Relaxed crystal structures

Nd2Te (I4/mmm), relaxed in r2SCAN+rVV10:
{"group": "I4/mmm", "cell": {"a": 4.472, "c": 17.791}, "sites": [["Nd", "4c", 0, 0.5, 0], ["Nd", "4e", 0, 0, 0.1807], ["Te", "4e", 0, 0, 0.3617]]}
